Relaxed structures from a DFT study of a free-standing 0.62 nm diameter [100] nanowire of NbAs (I41md); 6 atoms per repeat

They can include metastable forms, forms that only their symmetry keeps from distorting, and reference structures, such as a clean host or a free molecule. Many lattices were held, and may come from another functional.

A wire (3 As and 3 Nb atoms), relaxed in PBEsol:
6
Lattice="3.4692 0 0 0 15 0 0 -7.5 12.9904" pbc="T F F"
Nb 0 3.75 5.005
As 1.735 1.782 5.363
As 1.735 5.718 5.363
Nb 0 2.445 7.243
Nb 0 5.055 7.243
As 1.735 3.75 8.754

A wire (3 As and 3 Nb atoms), relaxed in r2SCAN:
6
Lattice="3.4692 0 0 0 15 0 0 -7.5 12.9904" pbc="T F F"
Nb 0 3.75 4.983
As 1.735 1.776 5.357
As 1.735 5.724 5.357
Nb 0 2.44 7.251
Nb 0 5.06 7.251
As 1.735 3.75 8.772
